Relaxed structures: Pnma CaTiO3(001) on Fm-3m ThO2(110)

1 cell of CaTiO3(001) on 2 of ThO2(110), with [100] along [001]; the film is strained by +3.7% and +2.7% in the plane and −2.2% along its normal. The learned potential PET-MAD placed the film on the substrate, for up to three pairs of terminations. DFT then relaxed up to 6 Å on each side of the interface, with the rest of the substrate held and the rest of the film rigid, and the same atoms of each slab alone.

The interface (14 Ca, 82 O, 20 Th and 14 Ti atoms), relaxed in r2SCAN+rVV10:
130
Lattice="0 5.5896 0 -7.9049 0 0 0 0 50.4" pbc="T T F"
O -3.952 1.472 6.5
O 0 1.472 6.5
O -3.952 4.104 6.503
O 0 4.104 6.503
Th -5.923 2.789 6.606
Th -1.971 2.789 6.606
Th -7.903 5.585 8.277
Th -3.951 5.585 8.277
O -5.926 1.411 8.402
O -1.974 1.411 8.402
O -5.928 4.168 8.403
O -1.976 4.168 8.403
O -3.954 1.395 10.377
O -0.001 1.395 10.377
Th -5.927 2.793 10.396
Th -1.974 2.793 10.396
O -3.953 4.188 10.375
O -0.001 4.188 10.375
Th -3.952 0 12.346
Th 0 0 12.346
O -5.929 1.397 12.346
O -1.976 1.397 12.346
O -5.929 4.192 12.346
O -1.976 4.192 12.346
O -3.952 1.397 14.322
O 0 1.397 14.322
Th -5.929 2.795 14.322
Th -1.976 2.795 14.322
O -3.952 4.192 14.322
O 0 4.192 14.322
Th -3.952 0 16.299
Th 0 0 16.299
O -5.929 1.397 16.299
O -1.976 1.397 16.299
O -5.929 4.192 16.299
O -1.976 4.192 16.299
O -3.952 1.397 18.275
O 0 1.397 18.275
Th -5.929 2.795 18.275
Th -1.976 2.795 18.275
O -3.952 4.192 18.275
O 0 4.192 18.275
O -5.928 1.392 20.238
O -1.976 1.393 20.248
Th -3.951 5.586 20.22
Th 0 5.586 20.22
O -5.928 4.186 20.261
O -1.976 4.188 20.253
O -7.892 1.398 22.166
O -3.964 1.399 22.168
Th -5.927 2.759 22.293
Th -1.975 2.751 22.296
O -3.943 4.166 22.25
O -0.008 4.165 22.25
O -1.975 1.256 24.038
O -5.93 1.291 24.084
Th -7.886 5.572 24.057
Th -3.966 5.573 24.059
O -5.925 4.171 24.384
O -1.976 4.158 24.434
O -7.832 5.402 26.42
O -4.023 5.412 26.425
Ca -1.96 4.026 26.769
Ca -5.896 4.019 26.978
O -1.982 1.53 27.261
Ti -7.837 1.252 27.533
Ti -3.825 1.257 27.531
O -5.941 1.563 27.6
O -3.802 3.205 28.202
O -0.178 3.179 28.202
O -0.157 0.36 29.048
O -3.712 0.372 29.065
O -5.944 4.295 29.52
Ti -7.742 4.095 29.839
Ca -1.886 1.653 29.891
Ti -3.847 4.101 29.885
Ca -5.875 1.036 30.051
O -2.017 4.003 30.239
O -7.599 2.514 30.942
O -4.248 2.525 30.958
O -7.597 5.276 31.482
O -4.27 5.291 31.475
O -1.989 1.198 32.121
Ca -5.869 3.831 32.44
Ti -7.806 1.325 32.542
Ti -3.846 1.332 32.495
Ca -1.907 4.395 32.586
O -5.948 1.411 32.889
O -3.639 2.939 33.588
O -0.32 2.912 33.59
O -0.313 0.121 34.035
O -3.643 0.146 34.054
O -5.964 4.216 34.754
Ca -1.905 1.587 35.067
Ti -7.797 4.109 35.127
Ca -5.87 1.037 35.206
Ti -3.846 4.122 35.159
O -2.008 4.002 35.513
O -7.602 2.471 36.207
O -4.263 2.478 36.209
O -7.597 5.261 36.658
O -4.271 5.274 36.658
O -1.989 1.198 37.364
Ti -3.846 1.332 37.737
Ca -5.869 3.831 37.683
Ti -7.806 1.325 37.785
Ca -1.907 4.395 37.829
O -5.948 1.411 38.132
O -3.639 2.939 38.831
O -0.32 2.912 38.833
O -3.635 0.144 39.305
O -0.314 0.119 39.29
O -5.944 4.242 40.035
Ca -1.924 1.591 40.316
Ca -5.854 1.051 40.437
Ti -7.807 4.17 40.385
Ti -3.83 4.179 40.418
O -1.983 3.951 40.734
O -7.642 2.349 41.321
O -4.163 2.37 41.341
O -7.716 5.12 41.981
O -4.105 5.144 41.986
O -1.944 1.14 42.863
Ti -7.83 1.575 42.941
Ti -3.955 1.581 42.949
Ca -1.925 4.296 43.009
O -5.903 1.131 43.235
Ca -5.891 4.201 43.159
O -3.857 3.042 43.898
O -0.024 3.041 43.885

The strained slab of Pnma CaTiO3(001) alone (14 Ca, 42 O and 14 Ti atoms), relaxed in r2SCAN+rVV10:
70
Lattice="0 5.5896 0 -7.9049 0 0 0 0 30.72" pbc="T T F"
O -7.813 5.178 6.598
O -3.977 5.182 6.61
O -1.949 1.484 7.302
Ca -1.94 4.015 7.368
Ca -5.881 3.906 7.509
Ti -7.898 1.041 7.562
Ti -3.878 1.048 7.571
O -5.9 1.463 7.648
O -3.779 3.078 8.506
O -0.134 3.061 8.503
O -3.688 0.249 9.179
O -0.201 0.235 9.163
O -5.928 4.246 9.783
Ca -1.9 1.562 10.048
Ti -7.781 4.021 10.097
Ti -3.857 4.028 10.127
Ca -5.877 1.001 10.2
O -1.986 3.94 10.448
O -7.581 2.445 11.174
O -4.259 2.458 11.188
O -7.606 5.231 11.687
O -4.247 5.246 11.681
O -1.984 1.15 12.339
Ti -3.841 1.284 12.712
Ca -5.864 3.783 12.658
Ti -7.802 1.277 12.759
Ca -1.903 4.346 12.803
O -5.943 1.363 13.106
O -3.634 2.891 13.805
O -0.315 2.864 13.808
O -3.638 0.098 14.271
O -0.309 0.073 14.252
O -5.96 4.168 14.972
Ca -1.901 1.539 15.284
Ti -7.793 4.061 15.344
Ca -5.865 0.989 15.423
Ti -3.841 4.074 15.377
O -2.003 3.954 15.731
O -7.597 2.423 16.425
O -4.259 2.429 16.426
O -7.592 5.213 16.875
O -4.267 5.225 16.875
O -1.984 1.15 17.581
Ca -5.864 3.783 17.901
Ti -7.802 1.277 18.002
Ti -3.841 1.284 17.955
Ca -1.903 4.346 18.046
O -5.943 1.363 18.349
O -3.634 2.891 19.048
O -0.315 2.864 19.051
O -3.631 0.096 19.523
O -0.309 0.07 19.508
O -5.94 4.194 20.252
Ca -1.919 1.543 20.533
Ti -7.802 4.122 20.602
Ti -3.826 4.131 20.635
Ca -5.85 1.002 20.654
O -1.979 3.903 20.951
O -7.637 2.301 21.539
O -4.159 2.322 21.559
O -7.712 5.072 22.199
O -4.101 5.096 22.203
O -1.94 1.092 23.081
Ti -7.825 1.527 23.158
Ti -3.95 1.532 23.166
Ca -1.921 4.248 23.227
Ca -5.886 4.153 23.376
O -5.899 1.083 23.453
O -3.852 2.994 24.115
O -0.019 2.993 24.102
